Relaxed structures from a DFT study of these cases:
- tricarbonyl(cycloheptatriene)molybdenum adsorbed on a full inhibitor layer of bis(dimethylamino)dimethylsilane (bound by SiMe2(NMe2)2 → SiC6H17N2* + ½ H2; 2.0 per nm²) on bare Mo(110)
- the reaction Mo(cht)(CO)3 → Mo(cht)(CO)2* + CO* (Mo(cht)(CO)3 = tricarbonyl(cycloheptatriene)molybdenum) at a full inhibitor layer of bis(dimethylamino)dimethylsilane (bound by SiMe2(NMe2)2 → SiC6H17N2* + ½ H2; 2.0 per nm²) on bare Mo(110)
- the reaction Mo(cht)(CO)3 → Mo(cht)(CO)3* (between the inhibitors; Mo(cht)(CO)3 = tricarbonyl(cycloheptatriene)molybdenum) at a full inhibitor layer of bis(dimethylamino)dimethylsilane (bound by SiMe2(NMe2)2 → SiC6H17N2* + ½ H2; 2.0 per nm²) on bare Mo(110)
- the reaction [C6H17N2Si]* + Mo(cht)(CO)3 → [C6H17N2Si]Mo(cht)(CO)2* + CO (Mo(cht)(CO)3 = tricarbonyl(cycloheptatriene)molybdenum) at a full inhibitor layer of bis(dimethylamino)dimethylsilane (bound by SiMe2(NMe2)2 → SiC6H17N2* + ½ H2; 2.0 per nm²) on bare Mo(110)
- tricarbonyl(cycloheptatriene)molybdenum adsorbed on a full inhibitor layer of bis(dimethylamino)dimethylsilane (bound by SiMe2(NMe2)2 → SiC6H17N2* + ½ H2; 2.0 per nm²), less one molecule per cell, on bare Mo(110)

They can include metastable forms and reference structures, such as a clean host or a free molecule. Learned potentials proposed many of the starting structures, and made any amorphous part.

A slab (C28H59Mo89N6O3Si3), relaxed in r2SCAN+rVV10 with the first 44 atoms held:
188
Lattice="12.9631 0 0 -6.1003 11.8623 0 0 0 30" pbc="T T F"
Mo 6.482 0 6
Mo 9.15 0.539 6
Mo 11.819 1.078 6
Mo 1.525 1.618 6
Mo 4.194 2.157 6
Mo 6.863 2.696 6
Mo 9.532 3.235 6
Mo -0.762 3.774 6
Mo 1.906 4.314 6
Mo 4.575 4.853 6
Mo 7.244 5.392 6
Mo -3.05 5.931 6
Mo -0.381 6.47 6
Mo 2.288 7.01 6
Mo 4.957 7.549 6
Mo 7.625 8.088 6
Mo -2.669 8.627 6
Mo 0 9.166 6
Mo 2.669 9.706 6
Mo 5.338 10.245 6
Mo -4.957 10.784 6
Mo -2.288 11.323 6
Mo 0 0 8.223
Mo 2.669 0.539 8.223
Mo 5.338 1.078 8.223
Mo 8.007 1.618 8.223
Mo 10.676 2.157 8.223
Mo 0.381 2.696 8.223
Mo 3.05 3.235 8.223
Mo 5.719 3.774 8.223
Mo 8.388 4.314 8.223
Mo -1.906 4.853 8.223
Mo 0.763 5.392 8.223
Mo 3.431 5.931 8.223
Mo 6.1 6.47 8.223
Mo 8.769 7.01 8.223
Mo -1.525 7.549 8.223
Mo 1.144 8.088 8.223
Mo 3.813 8.627 8.223
Mo 6.482 9.166 8.223
Mo -3.813 9.706 8.223
Mo -1.144 10.245 8.223
Mo 1.525 10.784 8.223
Mo 4.194 11.323 8.223
Mo 6.872 2.686 10.43
Mo -0.378 6.456 10.446
Mo 2.261 7.023 10.423
Mo 5.36 10.237 10.44
Mo -4.972 10.795 10.437
Mo 6.482 0.005 10.459
Mo 9.166 0.547 10.478
Mo 11.813 1.075 10.468
Mo 1.546 1.628 10.468
Mo 4.201 2.157 10.459
Mo 9.516 3.231 10.477
Mo -0.789 3.758 10.465
Mo 1.91 4.319 10.472
Mo 4.559 4.849 10.454
Mo 7.255 5.405 10.475
Mo -3.043 5.942 10.476
Mo 4.941 7.543 10.467
Mo 7.632 8.095 10.472
Mo -2.675 8.617 10.48
Mo -0.007 9.163 10.459
Mo 2.672 9.717 10.46
Mo -2.289 11.313 10.461
Mo 5.652 3.799 12.54
Mo 2.684 0.567 12.568
Mo 5.331 1.095 12.587
Mo 7.972 1.653 12.639
Mo 0.363 2.691 12.56
Mo 8.407 4.345 12.586
Mo -1.933 4.832 12.584
Mo 0.806 5.374 12.552
Mo 3.464 5.908 12.622
Mo 6.117 6.515 12.619
Mo 1.168 8.055 12.558
Mo 3.815 8.604 12.563
Mo 6.488 9.182 12.575
Mo -3.761 9.706 12.625
Mo -1.149 10.295 12.625
Mo 1.544 10.718 12.622
Mo 4.155 11.332 12.617
Mo 6.857 11.852 12.578
Mo -1.491 7.508 12.653
Mo 10.705 2.115 12.761
Mo 2.992 3.193 12.752
Mo 8.716 7.047 12.759
C 4.952 5.329 14.322
H 5.565 4.35 14.429
C -2.661 10.063 14.595
C 3.088 10.942 14.587
H 5.684 6.085 14.723
H -1.558 10.303 14.694
H 2 10.646 14.692
H 0.751 3.136 14.923
N 7.873 1.655 15.038
H 8.651 3.616 14.974
H -2.262 5.543 14.957
N -1.401 7.467 15.044
H 7.695 9.525 15.045
H 5.782 1.548 15.059
H 1.19 4.862 15.087
H 6.584 8.143 15.146
H 3.592 10.12 15.113
H -3.123 10.903 15.126
H 5.677 11.549 15.088
H -0.117 1.092 15.194
N 10.781 1.582 15.197
N 2.796 3.516 15.221
H 0.703 7.454 15.182
N 8.632 7.606 15.204
H 3.861 7.662 15.165
H -0.529 5.582 15.289
H -0.018 9.067 15.334
H 0.468 11.853 15.343
H 2.352 1.474 15.439
H 6.933 3.497 15.352
Si 9.278 0.662 15.518
C 7.903 3.041 15.532
C 1.39 3.855 15.458
C -1.474 6.073 15.506
Si -2.795 8.485 15.53
C 7.531 8.553 15.522
C 11.901 0.671 15.554
C 6.627 1.055 15.564
C -0.144 8.018 15.603
H 4.04 1.874 15.751
H 10.3 3.573 15.77
Si 3.884 4.862 15.764
H 9.051 5.609 15.813
H 7.357 6.059 15.829
C 3.019 2.214 15.89
H -0.968 3.157 15.86
C 10.99 2.784 16.035
C 8.367 6.417 16.041
C 3.459 7.562 16.18
H 2.623 8.266 16.274
N 3.007 6.204 16.413
H 1.127 3.805 16.525
H 11.973 0.547 16.642
H 6.525 1.216 16.645
H 8.119 3.096 16.611
H -1.663 5.998 16.589
H 7.442 8.708 16.607
H -0.12 7.909 16.696
O -4.765 11.343 16.831
H 4.235 7.874 16.901
H 2.801 2.273 16.963
H 5.453 3.257 16.96
H 10.895 2.551 17.104
H 8.43 6.659 17.111
C 4.904 4.17 17.183
C 9.166 0.39 17.378
C -2.675 8.697 17.398
H 5.629 4.931 17.494
H -1.913 9.442 17.642
H 2.195 11.633 17.604
C 2.406 6.073 17.731
H 3.945 11.71 17.738
H 1.513 6.705 17.806
H -3.614 9.07 17.81
H 2.101 5.048 17.936
H -2.421 7.773 17.926
C -4.579 11.622 17.945
H 9.078 1.307 17.967
H 4.272 3.953 18.049
H 3.097 6.382 18.531
O 4.756 0.767 18.588
C 3.715 0.589 19.069
O 1.033 3.154 19.14
C 1.39 2.073 19.366
Mo 1.926 0.232 19.784
H 6.363 10.249 19.824
H -4.614 9.011 20.148
C 7.052 10.661 20.554
C -4.678 9.952 20.681
H 11.886 0.462 20.797
C 12.809 0.007 21.136
H -2.626 9.741 21.169
C -3.485 10.389 21.295
C -3.236 11.641 21.937
H 3.914 0.005 22.098
C 1.955 0.775 22.239
C 0.47 0.567 22.39
H 0.006 1.529 22.605
H 2.364 1.714 22.592
H -5.843 11.778 23.25

A slab (C28H59Mo89N6O3Si3), relaxed in r2SCAN+rVV10 with the first 44 atoms held:
188
Lattice="12.9631 0 0 -6.1003 11.8623 0 0 0 30" pbc="T T F"
Mo 6.482 0 6
Mo 9.15 0.539 6
Mo 11.819 1.078 6
Mo 1.525 1.618 6
Mo 4.194 2.157 6
Mo 6.863 2.696 6
Mo 9.532 3.235 6
Mo -0.762 3.774 6
Mo 1.906 4.314 6
Mo 4.575 4.853 6
Mo 7.244 5.392 6
Mo -3.05 5.931 6
Mo -0.381 6.47 6
Mo 2.288 7.01 6
Mo 4.957 7.549 6
Mo 7.625 8.088 6
Mo -2.669 8.627 6
Mo 0 9.166 6
Mo 2.669 9.706 6
Mo 5.338 10.245 6
Mo -4.957 10.784 6
Mo -2.288 11.323 6
Mo 0 0 8.223
Mo 2.669 0.539 8.223
Mo 5.338 1.078 8.223
Mo 8.007 1.618 8.223
Mo 10.676 2.157 8.223
Mo 0.381 2.696 8.223
Mo 3.05 3.235 8.223
Mo 5.719 3.774 8.223
Mo 8.388 4.314 8.223
Mo -1.906 4.853 8.223
Mo 0.763 5.392 8.223
Mo 3.431 5.931 8.223
Mo 6.1 6.47 8.223
Mo 8.769 7.01 8.223
Mo -1.525 7.549 8.223
Mo 1.144 8.088 8.223
Mo 3.813 8.627 8.223
Mo 6.482 9.166 8.223
Mo -3.813 9.706 8.223
Mo -1.144 10.245 8.223
Mo 1.525 10.784 8.223
Mo 4.194 11.323 8.223
Mo 6.871 2.687 10.431
Mo -0.378 6.455 10.448
Mo 2.261 7.022 10.423
Mo 5.359 10.238 10.44
Mo -4.972 10.795 10.437
Mo 6.48 0.005 10.458
Mo 9.165 0.546 10.478
Mo 11.813 1.076 10.468
Mo 1.545 1.627 10.468
Mo 4.201 2.157 10.458
Mo 9.516 3.23 10.478
Mo -0.789 3.759 10.464
Mo 1.912 4.318 10.471
Mo 4.56 4.849 10.453
Mo 7.255 5.405 10.474
Mo -3.043 5.942 10.477
Mo 4.942 7.544 10.467
Mo 7.633 8.096 10.471
Mo -2.674 8.617 10.481
Mo -0.008 9.163 10.458
Mo 2.671 9.716 10.458
Mo -2.289 11.314 10.46
Mo 5.652 3.802 12.542
Mo 2.684 0.567 12.57
Mo 5.329 1.096 12.587
Mo 7.968 1.652 12.64
Mo 0.359 2.686 12.559
Mo 8.405 4.346 12.587
Mo -1.935 4.831 12.585
Mo 0.812 5.37 12.554
Mo 3.469 5.914 12.621
Mo 6.12 6.52 12.618
Mo 1.167 8.054 12.559
Mo 3.813 8.606 12.565
Mo 6.487 9.184 12.574
Mo -3.758 9.708 12.624
Mo -1.148 10.295 12.626
Mo 1.54 10.716 12.621
Mo 4.153 11.331 12.614
Mo 6.858 11.853 12.579
Mo 2.993 3.193 12.748
Mo -1.491 7.507 12.655
Mo 10.707 2.114 12.762
Mo 8.712 7.049 12.758
C 4.958 5.34 14.317
H 5.574 4.361 14.426
C -2.651 10.064 14.592
C 3.081 10.931 14.579
H 5.691 6.098 14.714
H -1.543 10.285 14.689
H 1.99 10.643 14.685
H 0.708 3.279 14.891
N 7.872 1.651 15.046
H 8.686 3.596 14.986
H 1.241 4.99 14.981
H -2.306 5.55 14.953
H 7.709 9.553 15.045
H 5.777 1.578 15.097
N -1.415 7.458 15.051
H 6.58 8.184 15.137
H 3.578 10.107 15.106
H -3.097 10.911 15.124
H 5.666 11.527 15.074
H -0.119 1.066 15.185
N 10.783 1.566 15.2
N 2.769 3.567 15.212
H 0.689 7.431 15.187
N 8.622 7.622 15.21
H 3.876 7.68 15.196
H 6.547 0.003 15.331
H -0.571 5.557 15.288
H 6.963 3.511 15.352
C 1.378 3.987 15.402
H -0.02 9.043 15.359
Si 9.276 0.65 15.51
C 11.898 0.645 15.548
H 2.22 1.554 15.459
C 7.924 3.037 15.54
C -1.509 6.063 15.506
Si -2.8 8.491 15.535
C 7.53 8.583 15.52
C 6.624 1.062 15.577
C -0.154 7.993 15.617
H 3.919 1.875 15.788
H 10.358 3.576 15.758
Si 3.902 4.871 15.766
H 9.011 5.62 15.822
H 7.325 6.098 15.844
C 2.915 2.269 15.909
H -0.935 3.082 15.948
C 10.997 2.756 16.057
C 8.341 6.439 16.05
C 3.47 7.58 16.209
H 2.613 8.261 16.286
H 1.088 4.013 16.462
N 3.06 6.214 16.454
H 11.974 0.517 16.635
H 8.133 3.089 16.62
H -1.7 5.982 16.588
H 7.435 8.739 16.604
H 6.543 1.2 16.664
H -0.131 7.871 16.708
H 5.438 3.201 16.903
H 4.231 7.924 16.931
O -4.648 11.391 16.854
H 2.684 2.355 16.979
H 10.835 2.524 17.118
H 8.412 6.683 17.12
C 4.93 4.13 17.151
C 9.171 0.354 17.368
H 5.692 4.861 17.443
C -2.685 8.716 17.401
H -1.9 9.437 17.64
H 2.225 11.56 17.588
H 3.971 11.702 17.714
C 2.456 6.065 17.767
H 1.529 6.649 17.833
H -3.615 9.125 17.803
H -2.464 7.79 17.941
C -4.822 11.784 17.935
H 9.052 1.259 17.97
H 4.321 3.927 18.036
H 2.198 5.027 17.976
H 3.126 6.411 18.57
O 0.212 3.378 18.735
C 0.559 2.328 19.09
H 5.794 10.324 19.266
O 4.08 1.346 19.362
C 2.97 1.067 19.548
Mo 1.087 0.56 19.761
H 10.859 0.502 19.857
C 6.199 10.854 20.124
H 7.704 9.34 20.25
C 11.688 0.181 20.477
C 7.401 10.296 20.659
C -4.648 10.9 21.549
H -3.735 10.347 21.732
C 11.865 0.877 21.803
H 11.27 1.79 21.795
C 1.387 0.345 22.12
C 0.341 1.246 22.057
H 0.54 2.246 22.422
H 11.475 0.254 22.62
H 2.318 0.697 22.553

A slab (C28H59Mo89N6O3Si3), relaxed in r2SCAN+rVV10 with the first 44 atoms held:
188
Lattice="12.9631 0 0 -6.1003 11.8623 0 0 0 30" pbc="T T F"
Mo 6.482 0 6
Mo 9.15 0.539 6
Mo 11.819 1.078 6
Mo 1.525 1.618 6
Mo 4.194 2.157 6
Mo 6.863 2.696 6
Mo 9.532 3.235 6
Mo -0.762 3.774 6
Mo 1.906 4.314 6
Mo 4.575 4.853 6
Mo 7.244 5.392 6
Mo -3.05 5.931 6
Mo -0.381 6.47 6
Mo 2.288 7.01 6
Mo 4.957 7.549 6
Mo 7.625 8.088 6
Mo -2.669 8.627 6
Mo 0 9.166 6
Mo 2.669 9.706 6
Mo 5.338 10.245 6
Mo -4.957 10.784 6
Mo -2.288 11.323 6
Mo 0 0 8.223
Mo 2.669 0.539 8.223
Mo 5.338 1.078 8.223
Mo 8.007 1.618 8.223
Mo 10.676 2.157 8.223
Mo 0.381 2.696 8.223
Mo 3.05 3.235 8.223
Mo 5.719 3.774 8.223
Mo 8.388 4.314 8.223
Mo -1.906 4.853 8.223
Mo 0.763 5.392 8.223
Mo 3.431 5.931 8.223
Mo 6.1 6.47 8.223
Mo 8.769 7.01 8.223
Mo -1.525 7.549 8.223
Mo 1.144 8.088 8.223
Mo 3.813 8.627 8.223
Mo 6.482 9.166 8.223
Mo -3.813 9.706 8.223
Mo -1.144 10.245 8.223
Mo 1.525 10.784 8.223
Mo 4.194 11.323 8.223
Mo 9.164 0.543 10.417
Mo 1.502 1.611 10.436
Mo 4.15 2.16 10.43
Mo 6.853 2.682 10.445
Mo -0.765 3.776 10.439
Mo 1.9 4.338 10.45
Mo 4.557 4.866 10.447
Mo 2.246 7.022 10.421
Mo 2.698 9.694 10.431
Mo 5.369 10.254 10.448
Mo 11.816 1.071 10.456
Mo 9.519 3.234 10.472
Mo 7.244 5.388 10.501
Mo -3.032 5.949 10.487
Mo -0.375 6.467 10.455
Mo 4.952 7.532 10.465
Mo 7.627 8.063 10.458
Mo -2.649 8.622 10.5
Mo -0.003 9.162 10.513
Mo -4.949 10.802 10.457
Mo -2.287 11.32 10.469
Mo 0.379 11.846 10.481
Mo 0.374 2.667 12.542
Mo 2.978 3.205 12.532
Mo 0.787 5.434 12.539
Mo 3.825 8.594 12.504
Mo -3.854 9.602 12.536
Mo 5.275 1.195 12.59
Mo 8.08 1.504 12.648
Mo 10.735 2.149 12.576
Mo 8.41 4.33 12.619
Mo -1.917 4.812 12.574
Mo 3.445 5.889 12.631
Mo 6.066 6.521 12.615
Mo 1.096 8.067 12.639
Mo 6.476 9.18 12.617
Mo 1.727 10.86 12.605
Mo 4.349 11.346 12.633
Mo 0.006 0.013 12.704
Mo 2.651 0.484 12.738
Mo 5.642 3.794 12.664
Mo 8.675 6.87 12.792
Mo -1.523 7.492 12.814
Mo -1.148 10.292 12.956
C 6.551 2.097 13.986
C 0.522 10.07 14.092
C 4.249 0.125 14.204
O 7.279 3.238 14.187
O 1.583 9.312 14.326
C -2.563 9.087 14.437
C 4.792 5.499 14.461
H 3.761 7.998 14.646
H -3.57 9.597 14.551
C 5.889 10.975 14.603
O 3.069 0.332 14.75
H 5.225 4.474 14.651
H 5.671 6.172 14.678
H 6.137 9.882 14.725
H 4.75 10.955 14.665
H -1.926 4.728 14.834
H 3.442 3.077 14.886
H -1.89 9.829 14.928
Mo 6.24 0.214 14.958
H -1.061 2.13 15.008
N -1.241 6.72 15.127
H -0.188 4.908 15.195
N 8.736 6.85 15.243
H 1.72 2.803 15.272
H 9.184 4.77 15.296
H 0.853 6.986 15.304
C -1.186 5.298 15.421
H 7.737 8.705 15.509
H 8.87 1.574 15.645
H 6.71 7.294 15.588
Si -2.669 7.653 15.573
C 2.679 3.155 15.68
H 7.526 5.192 15.672
C 3.87 8.274 15.709
H -0.111 8.417 15.703
H 10.481 2.865 15.783
C 8.562 5.498 15.813
C -0.067 7.334 15.785
C 7.684 7.682 15.871
H 4.936 8.452 15.895
H 3.329 9.204 15.876
H 2.82 11.1 15.943
C 11.422 2.329 15.978
Si 3.905 5.612 16.123
H -4.356 10.318 16.103
C 8.031 1.151 16.182
N 2.578 4.504 16.187
H 2.974 2.426 16.446
C 1.964 11.63 16.351
Si 6.093 11.611 16.396
H 5.149 2.718 16.547
H -0.881 3.013 16.533
H -1.402 5.097 16.481
N 3.309 7.203 16.502
N 11.177 1.109 16.693
C 5.762 1.857 16.772
H 7.482 3.103 16.806
H -0.032 7.052 16.845
H 1.079 9.76 16.804
C 0.891 10.828 16.792
N 0.857 0.167 16.883
H 4.015 0.702 16.884
H 8.782 5.483 16.891
C 5.096 0.668 16.962
H 7.764 7.665 16.966
C -4.368 10.89 17.026
C -0.452 11.223 17.039
C 7.218 2.074 17.053
H 0.78 4.028 17.139
H 5.89 4.482 17.231
H -1.162 10.419 17.197
H -3.34 11.203 17.215
C 1.713 4.559 17.35
C -2.58 7.936 17.428
C 5.169 5.257 17.487
H 6.027 9.364 17.502
H 1.456 5.59 17.588
H 4.462 10.156 17.648
H 5.741 6.164 17.708
H -1.639 8.402 17.72
C 5.538 10.327 17.652
H -3.385 8.568 17.8
H 0.382 1.932 17.925
H 9.747 2.066 17.874
C 3.225 7.589 17.904
H -4.669 10.228 17.859
C 10.582 1.369 17.991
H -2.638 6.981 17.962
H 2.558 8.453 18.013
C 0.967 1.023 18.051
H 7.445 1.927 18.118
H 2.013 1.319 18.195
H 2.155 4.087 18.243
H 4.197 7.874 18.332
H 10.186 0.458 18.438
H 4.683 4.951 18.419
H 2.826 6.78 18.516
H 11.288 1.826 18.702
H 5.817 10.673 18.653
H 0.641 0.533 18.987

A slab (C18H51Mo88N6Si3), relaxed in r2SCAN+rVV10 with the first 44 atoms held:
166
Lattice="12.9631 0 0 -6.1003 11.8623 0 0 0 27.5" pbc="T T F"
Mo 6.482 0 6
Mo 9.15 0.539 6
Mo 11.819 1.078 6
Mo 1.525 1.618 6
Mo 4.194 2.157 6
Mo 6.863 2.696 6
Mo 9.532 3.235 6
Mo -0.762 3.774 6
Mo 1.906 4.314 6
Mo 4.575 4.853 6
Mo 7.244 5.392 6
Mo -3.05 5.931 6
Mo -0.381 6.47 6
Mo 2.288 7.01 6
Mo 4.957 7.549 6
Mo 7.625 8.088 6
Mo -2.669 8.627 6
Mo 0 9.166 6
Mo 2.669 9.706 6
Mo 5.338 10.245 6
Mo -4.957 10.784 6
Mo -2.288 11.323 6
Mo 0 0 8.223
Mo 2.669 0.539 8.223
Mo 5.338 1.078 8.223
Mo 8.007 1.618 8.223
Mo 10.676 2.157 8.223
Mo 0.381 2.696 8.223
Mo 3.05 3.235 8.223
Mo 5.719 3.774 8.223
Mo 8.388 4.314 8.223
Mo -1.906 4.853 8.223
Mo 0.763 5.392 8.223
Mo 3.431 5.931 8.223
Mo 6.1 6.47 8.223
Mo 8.769 7.01 8.223
Mo -1.525 7.549 8.223
Mo 1.144 8.088 8.223
Mo 3.813 8.627 8.223
Mo 6.482 9.166 8.223
Mo -3.813 9.706 8.223
Mo -1.144 10.245 8.223
Mo 1.525 10.784 8.223
Mo 4.194 11.323 8.223
Mo 4.199 2.161 10.449
Mo -0.376 6.466 10.435
Mo 2.661 9.724 10.441
Mo -4.979 10.796 10.444
Mo 9.138 0.545 10.451
Mo 11.803 1.074 10.468
Mo 1.522 1.609 10.46
Mo 6.858 2.696 10.459
Mo 9.529 3.237 10.462
Mo -0.765 3.757 10.451
Mo 1.921 4.326 10.454
Mo 4.586 4.865 10.47
Mo 7.275 5.398 10.462
Mo -3.045 5.936 10.466
Mo 2.298 7.018 10.466
Mo 4.958 7.546 10.463
Mo 7.629 8.082 10.472
Mo -2.687 8.628 10.478
Mo -0.006 9.158 10.465
Mo 5.338 10.246 10.461
Mo -2.291 11.313 10.477
Mo 0.377 11.852 10.461
Mo 0.819 5.359 12.522
Mo 2.663 0.567 12.582
Mo 5.342 1.074 12.59
Mo 7.991 1.608 12.58
Mo 10.665 2.165 12.622
Mo 0.385 2.686 12.573
Mo 3.082 3.24 12.574
Mo 5.717 3.764 12.593
Mo 8.373 4.326 12.583
Mo -1.921 4.82 12.569
Mo 6.064 6.505 12.628
Mo -1.472 7.477 12.582
Mo 1.149 8.098 12.595
Mo 3.807 8.55 12.61
Mo 6.5 9.269 12.594
Mo -3.751 9.686 12.645
Mo 1.535 10.778 12.592
Mo 4.208 11.265 12.614
Mo 0 0.033 12.661
Mo 3.423 5.92 12.72
Mo 8.704 7.016 12.742
Mo -1.168 10.301 12.659
C 4.426 7.016 14.453
C 5.85 10.97 14.466
H 5.547 6.819 14.58
H 4.36 8.142 14.603
H 4.716 11.01 14.625
C -2.601 9.78 14.65
H 6.052 9.886 14.686
H 10.362 1.283 14.758
H -2.056 5.235 14.759
H 0.855 7.326 14.832
H -1.574 10.208 14.813
N -1.256 7.198 14.88
H -0.279 5.332 14.952
H 1.652 1.457 15.145
H 10.803 2.991 15.092
C -1.232 5.781 15.25
N 8.805 7.281 15.161
H 0.02 8.864 15.231
H -3.24 10.507 15.164
H 3.926 2.912 15.422
H 9.211 5.194 15.366
C 0.001 7.785 15.374
H 6.796 7.897 15.402
H 7.965 9.221 15.444
C 10.703 1.986 15.541
Si -2.629 8.149 15.497
H 2.714 9.056 15.533
H 1.523 3.788 15.563
H 7.552 5.665 15.605
H 3.068 0.537 15.689
C 7.785 8.189 15.747
C 8.582 5.965 15.802
C 2.089 0.934 16.001
H 5.213 3.962 15.979
N 11.938 1.55 16.138
Si 6.38 11.765 16.102
C 4.191 3.645 16.198
N 3.284 4.772 16.192
Si 3.884 6.378 16.155
H 9.866 2.038 16.257
H -1.356 5.624 16.333
C 1.907 4.409 16.388
H 0.164 7.543 16.43
H 1.294 5.308 16.452
N -4.894 11.752 16.476
C 2.605 8.823 16.595
H 2.287 1.676 16.786
N 2.654 7.393 16.84
H 7.8 8.124 16.842
H 8.744 6.013 16.888
H 1.638 9.228 16.917
H -0.589 3.388 17.06
H 6.192 5.799 17.078
H 4.191 3.126 17.17
H 3.376 9.364 17.157
C -0.709 2.329 17.32
H 1.78 3.84 17.322
C 5.331 6.402 17.358
C -2.389 8.177 17.366
H 4.474 11.012 17.43
H 5.681 7.423 17.528
H 5.712 9.76 17.507
H -3.335 10.823 17.517
C 5.55 10.841 17.509
H -1.59 8.877 17.624
C -4.366 11.154 17.687
H 0.227 1.989 17.766
H -2.104 7.197 17.76
H -3.28 8.498 17.906
H -4.951 10.29 17.997
H 11.464 2.263 18.085
C 2.298 7.104 18.22
H 4.968 6.018 18.316
H 2.403 6.041 18.438
H 1.253 7.387 18.415
H 1.759 0.007 18.526
H 5.868 11.228 18.48
H 2.923 7.661 18.936

A slab (C28H59Mo89N6O3Si3), relaxed in r2SCAN+rVV10 with the first 44 atoms held:
188
Lattice="12.9631 0 0 -6.1003 11.8623 0 0 0 30" pbc="T T F"
Mo 6.482 0 6
Mo 9.15 0.539 6
Mo 11.819 1.078 6
Mo 1.525 1.618 6
Mo 4.194 2.157 6
Mo 6.863 2.696 6
Mo 9.532 3.235 6
Mo -0.762 3.774 6
Mo 1.906 4.314 6
Mo 4.575 4.853 6
Mo 7.244 5.392 6
Mo -3.05 5.931 6
Mo -0.381 6.47 6
Mo 2.288 7.01 6
Mo 4.957 7.549 6
Mo 7.625 8.088 6
Mo -2.669 8.627 6
Mo 0 9.166 6
Mo 2.669 9.706 6
Mo 5.338 10.245 6
Mo -4.957 10.784 6
Mo -2.288 11.323 6
Mo 0 0 8.223
Mo 2.669 0.539 8.223
Mo 5.338 1.078 8.223
Mo 8.007 1.618 8.223
Mo 10.676 2.157 8.223
Mo 0.381 2.696 8.223
Mo 3.05 3.235 8.223
Mo 5.719 3.774 8.223
Mo 8.388 4.314 8.223
Mo -1.906 4.853 8.223
Mo 0.763 5.392 8.223
Mo 3.431 5.931 8.223
Mo 6.1 6.47 8.223
Mo 8.769 7.01 8.223
Mo -1.525 7.549 8.223
Mo 1.144 8.088 8.223
Mo 3.813 8.627 8.223
Mo 6.482 9.166 8.223
Mo -3.813 9.706 8.223
Mo -1.144 10.245 8.223
Mo 1.525 10.784 8.223
Mo 4.194 11.323 8.223
Mo 9.161 0.503 10.407
Mo 1.494 1.621 10.431
Mo 4.15 2.17 10.422
Mo 6.862 2.695 10.438
Mo -0.777 3.784 10.44
Mo 1.895 4.325 10.44
Mo 4.574 4.865 10.425
Mo 2.297 6.983 10.362
Mo 5.366 10.249 10.447
Mo 11.803 1.071 10.454
Mo 9.52 3.232 10.482
Mo 7.257 5.395 10.505
Mo -3.039 5.951 10.505
Mo -0.376 6.482 10.472
Mo 4.972 7.539 10.457
Mo 7.644 8.07 10.459
Mo -2.65 8.639 10.533
Mo -0.015 9.162 10.471
Mo 2.677 9.686 10.468
Mo -4.954 10.811 10.46
Mo -2.306 11.344 10.495
Mo 0.377 11.839 10.488
Mo 0.349 2.681 12.531
Mo 3.001 3.23 12.535
Mo 0.791 5.375 12.549
Mo 1.287 7.882 12.532
Mo 3.865 8.608 12.529
Mo 5.34 1.271 12.605
Mo 8.115 1.445 12.61
Mo 10.68 2.152 12.581
Mo 5.665 3.814 12.62
Mo -1.928 4.871 12.567
Mo 3.475 5.876 12.614
Mo 6.07 6.556 12.619
Mo 6.467 9.207 12.616
Mo -3.87 9.624 12.563
Mo 4.272 11.299 12.629
Mo -0.015 0.037 12.689
Mo 2.614 0.564 12.739
Mo 8.393 4.334 12.688
Mo 1.577 10.724 12.688
Mo 8.674 6.877 12.792
Mo -1.398 7.678 12.927
Mo -1.301 10.512 12.949
C 0.094 9.195 13.621
C 6.813 2.297 13.955
C 4.257 0.248 14.218
O 7.048 3.607 14.264
O 1.27 9.188 14.262
C 4.729 5.6 14.485
C -2.665 9.24 14.519
H 3.417 8.105 14.625
H -3.688 9.705 14.614
C 5.879 11.022 14.577
O 3.066 0.511 14.735
H 5.161 4.591 14.682
H 5.611 6.274 14.678
H 6.12 9.931 14.716
H 4.74 11.005 14.655
H -2.038 4.89 14.75
Mo 6.261 0.52 14.907
H -1.015 2.115 14.882
H 3.395 3.217 14.88
H -2.022 10 15.01
H -0.281 4.993 15.129
N -1.28 6.834 15.171
H 1.694 2.888 15.313
N 8.704 6.921 15.26
H 9.163 4.843 15.423
C -1.272 5.396 15.368
H 7.616 8.738 15.378
H 0.804 7.023 15.494
H 6.661 7.294 15.602
Si -2.723 7.763 15.604
H 8.911 1.783 15.68
H 10.571 2.939 15.651
C 2.65 3.273 15.694
C 3.692 8.395 15.656
H 4.769 8.6 15.692
H 7.513 5.279 15.792
C 7.619 7.752 15.831
H 2.907 11.303 15.777
C 11.498 2.383 15.854
C 8.547 5.598 15.906
C -0.131 7.357 15.948
H 3.157 9.316 15.884
H -0.14 8.443 15.954
Si 3.853 5.733 16.144
C 8.094 1.301 16.2
N 2.522 4.623 16.195
C 2.039 11.777 16.222
H -0.764 3.073 16.346
H -4.511 10.18 16.282
H -1.506 5.125 16.409
Si 6.106 11.672 16.367
H 2.995 2.558 16.452
H 5.135 2.771 16.53
N 3.263 7.321 16.525
H 1.175 9.856 16.523
N 11.237 1.208 16.632
C 0.979 10.916 16.59
C 5.786 1.919 16.668
N 0.874 0.182 16.862
H 4.069 0.702 16.94
C 5.153 0.702 16.941
H 7.471 3.21 16.863
H 7.706 7.831 16.922
C -0.348 11.288 16.935
H 8.78 5.644 16.979
H -0.18 6.989 16.979
C 7.219 2.168 17.063
H -1.038 10.459 17.059
C -4.381 10.898 17.083
H -3.323 11.175 17.091
H 0.711 4.203 17.162
H 5.793 4.547 17.245
C 1.68 4.665 17.374
H 5.936 9.419 17.431
C 5.102 5.346 17.51
C -2.64 8.012 17.467
H 4.409 10.283 17.589
C 5.492 10.401 17.603
H 1.491 5.696 17.669
H 5.703 6.232 17.74
H 0.488 2.043 17.765
H 9.829 2.219 17.8
H -1.786 8.625 17.755
C 10.675 1.537 17.93
C 3.214 7.736 17.921
H -3.529 8.486 17.877
C 1.02 1.116 17.963
H -2.518 7.047 17.97
H 2.529 8.585 18.034
H -4.603 10.391 18.041
H 2.079 1.363 18.099
H 7.381 1.99 18.136
H 2.113 4.125 18.233
H 4.189 8.046 18.319
H 10.302 0.647 18.435
H 4.605 5.048 18.439
H 11.399 2.036 18.593
H 2.849 6.928 18.555
H 5.783 10.711 18.612
H 0.661 0.71 18.927
